Relaxed point defects in LuLiO2 (I41/amd)

Each is one defect in a periodic cell, named by the atoms that it adds and removes. Nearby atoms may have rearranged, and its site needn't be the most stable one. Unless it was free, the lattice is the bulk crystal's, which may come from another functional.

One Li vacancy (Li17Lu18O36), relaxed in r2SCAN:
71
Lattice="0 0 9.9824 6.5329 6.5329 -4.9912 -6.5329 6.5329 4.9912" pbc="T T T"
Li 4.371 6.533 -2.494
O 4.356 4.378 -2.245
O 4.356 8.688 -2.245
O 2.177 4.309 -0.256
O 2.177 8.757 -0.256
Lu 0 0 0
Li 2.193 2.193 0
Lu 4.385 4.385 0
Li 2.184 6.533 0.003
O 0 2.178 0.249
O 0 6.533 0.247
O 0 10.888 0.249
O 4.134 6.533 0.277
O 0 0 2.211
O 0 4.359 2.226
O 0 8.707 2.226
Lu 0 2.169 2.51
Li -2.176 4.357 2.496
Li 2.176 4.357 2.496
Lu 0 6.533 2.496
Lu 4.364 6.533 2.481
Li -2.176 8.709 2.496
Li 2.176 8.709 2.496
Lu 0 10.897 2.51
O -2.174 6.533 2.765
O 2.174 6.533 2.765
O 0 2.399 4.715
O -4.355 6.533 4.742
O 0 6.533 4.744
O 4.355 6.533 4.742
O 0 10.667 4.715
Lu -2.147 2.147 4.991
Lu 2.147 2.147 4.991
Li -4.339 4.339 4.991
Li 0 4.349 4.988
Li 4.339 4.339 4.991
Lu -2.188 6.533 4.996
Lu 2.188 6.533 4.996
Li 0 8.716 4.988
O -2.224 4.356 5.247
O 2.224 4.356 5.247
O -2.224 8.71 5.247
O 2.224 8.71 5.247
O -2.155 2.177 7.236
O 2.155 2.177 7.236
O -2.16 6.533 7.241
O 2.16 6.533 7.241
O -2.155 10.889 7.236
O 2.155 10.889 7.236
Li 0 2.162 7.485
Lu -2.179 4.354 7.487
Lu 2.179 4.354 7.487
Li -4.371 6.533 7.489
Li 0 6.533 7.487
Lu -2.179 8.712 7.487
Lu 2.179 8.712 7.487
Li 0 10.904 7.485
O -4.356 4.378 7.738
O 0 4.373 7.733
O -4.356 8.688 7.738
O 0 8.693 7.733
O 0 0 7.772
O -2.177 4.309 9.727
O -2.177 8.757 9.727
Li -2.193 2.193 9.982
Lu 0 4.345 9.977
Lu -4.385 4.385 9.982
Li -2.184 6.533 9.986
Lu 0 8.721 9.977
O -4.134 6.533 10.259
Lu -4.364 6.533 12.464
